Relaxed structures: Pnma LaAsTe(001) on R-3m Ba3As2O8(01-12)

4 cells of LaAsTe(001) on 3 of Ba3As2O8(01-12), with [100] along [01-1-1]; the film is strained by +3.1% and −1.1% in the plane and −0.4% along its normal. The learned potential PET-MAD placed the film on the substrate, for up to three pairs of terminations. DFT then relaxed up to 6 Å on each side of the interface, with the rest of the substrate held and the rest of the film rigid, and the same atoms of each slab alone.

The interface (64 As, 36 Ba, 40 La, 96 O and 40 Te atoms), relaxed in r2SCAN+rVV10:
276
Lattice="0 7.8091 0 -17.2556 0 0 0 0 57.6" pbc="T T F"
O -11.507 6.041 6.996
O -5.755 6.041 6.996
O -0.003 6.041 6.996
Ba -14.382 5.348 7.514
Ba -8.63 5.348 7.514
Ba -2.878 5.348 7.514
O -11.512 1.013 7.777
O -5.761 1.013 7.777
O -0.009 1.013 7.777
As -11.508 7.21 8.214
As -5.756 7.21 8.214
As -0.004 7.21 8.214
O -15.809 3.78 9.078
O -12.952 3.78 9.078
O -10.057 3.78 9.078
O -7.2 3.78 9.078
O -4.305 3.78 9.078
O -1.448 3.78 9.078
Ba -14.378 1.481 9.236
Ba -8.626 1.481 9.236
Ba -2.874 1.481 9.236
O -15.849 6.942 9.19
O -12.913 6.939 9.195
O -10.097 6.942 9.19
O -7.161 6.939 9.195
O -4.345 6.942 9.19
O -1.409 6.939 9.195
As -11.504 3.589 9.947
As -5.752 3.589 9.947
As 0 3.589 9.947
O -17.254 2.083 10.721
O -11.502 2.083 10.721
O -5.75 2.083 10.721
Ba -14.378 5.319 11.061
Ba -8.627 5.319 11.061
Ba -2.875 5.319 11.061
O -11.506 4.791 11.165
O -5.754 4.791 11.165
O -0.002 4.791 11.165
O -14.38 0.257 11.611
O -8.628 0.257 11.611
O -2.876 0.257 11.611
Ba -11.503 7.519 11.743
Ba -5.751 7.519 11.743
Ba 0.001 7.519 11.743
O -14.379 2.972 12.101
O -8.627 2.972 12.101
O -2.875 2.972 12.101
As -14.38 1.452 12.823
As -8.628 1.452 12.823
As -2.876 1.452 12.823
O -15.768 5.877 13.527
O -12.992 5.877 13.527
O -10.016 5.877 13.527
O -7.24 5.877 13.527
O -4.264 5.877 13.527
O -1.488 5.877 13.527
Ba -11.504 3.573 13.661
Ba -5.752 3.573 13.661
Ba 0 3.573 13.661
O -15.768 1.268 13.795
O -12.992 1.268 13.795
O -10.016 1.268 13.795
O -7.24 1.268 13.795
O -4.264 1.268 13.795
O -1.488 1.268 13.795
As -14.38 5.693 14.499
As -8.628 5.693 14.499
As -2.876 5.693 14.499
O -14.38 4.159 15.22
O -8.628 4.159 15.22
O -2.876 4.159 15.22
Ba -11.504 7.438 15.514
Ba -5.752 7.438 15.514
Ba 0 7.438 15.514
O -14.38 6.899 15.704
O -8.628 6.899 15.704
O -2.876 6.899 15.704
O -11.504 2.364 16.127
O -5.752 2.364 16.127
O 0 2.364 16.127
Ba -14.38 1.825 16.317
Ba -8.628 1.825 16.317
Ba -2.876 1.825 16.317
O -11.504 5.104 16.611
O -5.752 5.104 16.611
O 0 5.104 16.611
As -11.504 3.571 17.331
As -5.752 3.571 17.331
As 0 3.571 17.331
O -15.867 0.186 18.036
O -12.892 0.186 18.036
O -10.116 0.186 18.036
O -7.14 0.186 18.036
O -4.364 0.186 18.036
O -1.388 0.186 18.036
Ba -14.38 5.691 18.169
Ba -8.628 5.691 18.169
Ba -2.876 5.691 18.169
O -15.867 3.387 18.303
O -12.892 3.387 18.303
O -10.116 3.387 18.303
O -7.14 3.387 18.303
O -4.364 3.387 18.303
O -1.388 3.387 18.303
As -11.504 0.002 19.008
As -5.752 0.002 19.008
As 0 0.002 19.008
O -5.752 6.281 19.707
O -0.011 6.277 19.686
O -11.457 6.306 19.76
Ba -8.636 1.693 20.029
Ba -2.844 1.731 20.002
Ba -14.422 1.762 20.022
O -17.254 1.185 20.215
O -11.474 1.213 20.203
O -5.8 1.174 20.252
O -14.369 4.506 20.603
O -8.562 4.46 20.644
O -2.922 4.52 20.632
Ba -5.683 3.968 20.804
Ba -0.012 3.974 20.815
Ba -11.502 3.921 20.863
O -14.367 7.231 21.128
O -2.922 7.237 21.173
O -8.46 7.144 21.441
As -14.414 5.691 21.828
As -2.867 5.698 21.869
As -8.573 5.531 21.979
O -1.542 2.348 22.35
O -15.742 2.431 22.415
O -9.426 2.16 22.513
Ba -11.516 7.668 22.498
O -12.977 2.17 22.697
O -4.319 2.179 22.679
O -10.071 5.323 22.741
O -15.838 5.493 22.708
O -12.971 5.464 22.684
O -4.301 5.462 22.75
O -1.43 5.481 22.721
Ba -5.798 7.655 22.699
Ba 0 7.802 22.712
O -7.156 5.182 22.854
As -2.796 2.049 23.437
As -14.48 2.102 23.491
As -9.051 1.782 24.106
O -14.893 0.613 24.188
O -2.478 0.555 24.154
O -7.372 1.6 24.425
O -9.961 0.4 24.545
Ba -0.011 4.191 24.621
Ba -5.339 4.114 24.742
Ba -11.748 4.352 24.674
O -14.479 3.132 24.842
O -2.734 3.115 24.758
O -9.682 2.841 25.268
Te -8.722 6.287 26.448
Te -4.72 6.923 26.414
Te -0.114 6.895 26.48
La -15.123 1.301 26.6
La -2.407 1.259 26.606
Te -13.074 6.731 26.587
La -10.837 1.128 26.79
La -6.828 1.32 26.95
As -2.304 4.246 27.672
As -7.279 4.425 27.692
As -15.365 4.239 27.762
As -11.152 4.137 27.894
As -4.348 2.978 28.207
As -0.148 2.848 28.454
As -13.194 2.783 28.606
As -9.068 2.866 28.657
La -4.59 5.613 29.653
Te -2.436 0.226 29.777
Te -15.355 0.286 29.777
Te -11.064 0.256 29.85
La -13.245 5.659 29.801
La -0.269 5.668 29.757
Te -6.759 0.207 29.868
La -8.971 5.671 29.878
La -13.226 1.742 31.717
La -8.912 1.742 31.717
La -4.598 1.742 31.717
La -0.284 1.742 31.717
Te -15.383 4.207 31.772
Te -11.069 4.207 31.772
Te -6.755 4.207 31.772
Te -2.441 4.207 31.772
As -13.226 6.697 32.941
As -8.912 6.697 32.941
As -4.598 6.697 32.941
As -0.284 6.697 32.941
As -15.383 0.271 33.72
As -11.07 0.271 33.72
As -6.756 0.271 33.72
As -2.442 0.271 33.72
Te -13.226 2.762 34.89
Te -8.912 2.762 34.89
Te -4.598 2.762 34.89
Te -0.284 2.762 34.89
La -15.383 5.227 34.946
La -11.069 5.227 34.946
La -6.755 5.227 34.946
La -2.441 5.227 34.946
La -15.383 1.322 36.875
La -11.069 1.322 36.875
La -6.755 1.322 36.875
La -2.441 1.322 36.875
Te -13.226 6.666 36.932
Te -8.912 6.666 36.932
Te -4.598 6.666 36.932
Te -0.284 6.666 36.932
As -15.383 4.176 38.101
As -11.069 4.176 38.101
As -6.755 4.176 38.101
As -2.441 4.176 38.101
As -13.227 2.791 38.88
As -8.913 2.791 38.88
As -4.599 2.791 38.88
As -0.285 2.791 38.88
Te -15.383 0.302 40.049
Te -11.069 0.302 40.049
Te -6.755 0.302 40.049
Te -2.441 0.302 40.049
La -13.226 5.646 40.104
La -8.912 5.646 40.104
La -4.598 5.646 40.104
La -0.284 5.646 40.104
La -13.226 1.742 42.035
La -8.912 1.742 42.035
La -4.598 1.742 42.035
La -0.284 1.742 42.035
Te -15.383 4.207 42.09
Te -11.069 4.207 42.09
Te -6.755 4.207 42.09
Te -2.441 4.207 42.09
As -13.226 6.697 43.259
As -8.912 6.697 43.259
As -4.598 6.697 43.259
As -0.284 6.697 43.259
As -15.383 0.271 44.038
As -11.07 0.271 44.038
As -6.756 0.271 44.038
As -2.442 0.271 44.038
Te -13.226 2.762 45.207
Te -8.912 2.762 45.207
Te -4.598 2.762 45.207
Te -0.284 2.762 45.207
La -15.383 5.227 45.264
La -11.069 5.227 45.264
La -6.755 5.227 45.264
La -2.441 5.227 45.264
Te -13.225 6.814 47.048
Te -8.911 6.814 47.048
Te -4.597 6.814 47.048
Te -0.283 6.814 47.048
La -15.383 1.369 47.296
La -11.069 1.369 47.296
La -6.755 1.369 47.296
La -2.441 1.369 47.296
As -15.381 4.125 48.483
As -11.067 4.125 48.483
As -6.753 4.125 48.483
As -2.439 4.125 48.483
As -13.231 2.866 49.356
As -8.917 2.866 49.356
As -4.603 2.866 49.356
As -0.289 2.866 49.356
La -13.217 5.904 49.988
La -8.903 5.904 49.988
La -4.589 5.904 49.988
La -0.275 5.904 49.988
Te -15.379 0.248 50.571
Te -11.065 0.248 50.571
Te -6.751 0.248 50.571
Te -2.437 0.248 50.571

The strained slab of Pnma LaAsTe(001) alone (40 As, 40 La and 40 Te atoms), relaxed in r2SCAN+rVV10:
120
Lattice="0 7.8091 0 -17.2556 0 0 0 0 38.4" pbc="T T F"
Te -13.211 6.604 7.198
Te -8.897 6.604 7.198
Te -4.583 6.604 7.198
Te -0.269 6.604 7.198
La -15.368 1.016 7.672
La -11.054 1.016 7.672
La -6.74 1.016 7.672
La -2.426 1.016 7.672
As -15.37 4.084 8.349
As -11.056 4.084 8.349
As -6.742 4.084 8.349
As -2.428 4.084 8.348
As -13.211 2.758 9.253
As -8.897 2.758 9.253
As -4.583 2.758 9.253
As -0.269 2.758 9.253
La -13.211 5.554 10.429
La -8.898 5.554 10.429
La -4.584 5.554 10.429
La -0.27 5.554 10.429
Te -15.368 0.124 10.621
Te -11.055 0.124 10.621
Te -6.741 0.124 10.621
Te -2.427 0.124 10.621
La -13.212 1.701 12.428
La -8.898 1.701 12.428
La -4.584 1.701 12.428
La -0.27 1.701 12.428
Te -15.368 4.166 12.483
Te -11.054 4.166 12.483
Te -6.74 4.166 12.483
Te -2.426 4.166 12.483
As -13.211 6.656 13.652
As -8.897 6.656 13.652
As -4.584 6.656 13.652
As -0.27 6.656 13.652
As -15.369 0.23 14.431
As -11.055 0.23 14.431
As -6.741 0.23 14.431
As -2.427 0.23 14.431
Te -13.211 2.722 15.6
Te -8.898 2.722 15.6
Te -4.584 2.722 15.6
Te -0.27 2.722 15.6
La -15.368 5.186 15.656
La -11.054 5.186 15.656
La -6.74 5.186 15.656
La -2.426 5.186 15.656
La -15.368 1.281 17.586
La -11.054 1.281 17.586
La -6.74 1.281 17.586
La -2.426 1.281 17.586
Te -13.211 6.625 17.643
Te -8.897 6.625 17.643
Te -4.583 6.625 17.643
Te -0.27 6.625 17.643
As -15.368 4.135 18.811
As -11.055 4.135 18.811
As -6.741 4.135 18.811
As -2.427 4.135 18.811
As -13.212 2.75 19.59
As -8.899 2.75 19.59
As -4.585 2.75 19.59
As -0.271 2.75 19.59
Te -15.368 0.262 20.759
Te -11.054 0.262 20.759
Te -6.74 0.262 20.759
Te -2.427 0.262 20.759
La -13.211 5.606 20.815
La -8.898 5.606 20.815
La -4.584 5.606 20.815
La -0.27 5.606 20.815
La -13.212 1.701 22.745
La -8.898 1.701 22.745
La -4.584 1.701 22.745
La -0.27 1.701 22.745
Te -15.368 4.166 22.801
Te -11.054 4.166 22.801
Te -6.74 4.166 22.801
Te -2.426 4.166 22.801
As -13.211 6.656 23.97
As -8.897 6.656 23.97
As -4.584 6.656 23.97
As -0.27 6.656 23.97
As -15.369 0.23 24.749
As -11.055 0.23 24.749
As -6.741 0.23 24.749
As -2.427 0.23 24.749
Te -13.211 2.722 25.918
Te -8.898 2.722 25.918
Te -4.584 2.722 25.918
Te -0.27 2.722 25.918
La -15.368 5.186 25.974
La -11.054 5.186 25.974
La -6.74 5.186 25.974
La -2.426 5.186 25.974
Te -13.21 6.773 27.759
Te -8.896 6.773 27.759
Te -4.582 6.773 27.759
Te -0.268 6.773 27.759
La -15.368 1.328 28.006
La -11.054 1.328 28.006
La -6.74 1.328 28.006
La -2.426 1.328 28.006
As -15.366 4.085 29.194
As -11.052 4.085 29.194
As -6.738 4.085 29.194
As -2.424 4.085 29.194
As -13.216 2.825 30.066
As -8.902 2.825 30.066
As -4.588 2.825 30.066
As -0.275 2.825 30.066
La -13.202 5.864 30.699
La -8.888 5.864 30.699
La -4.574 5.864 30.699
La -0.261 5.864 30.699
Te -15.364 0.208 31.282
Te -11.05 0.208 31.282
Te -6.736 0.208 31.282
Te -2.422 0.208 31.282
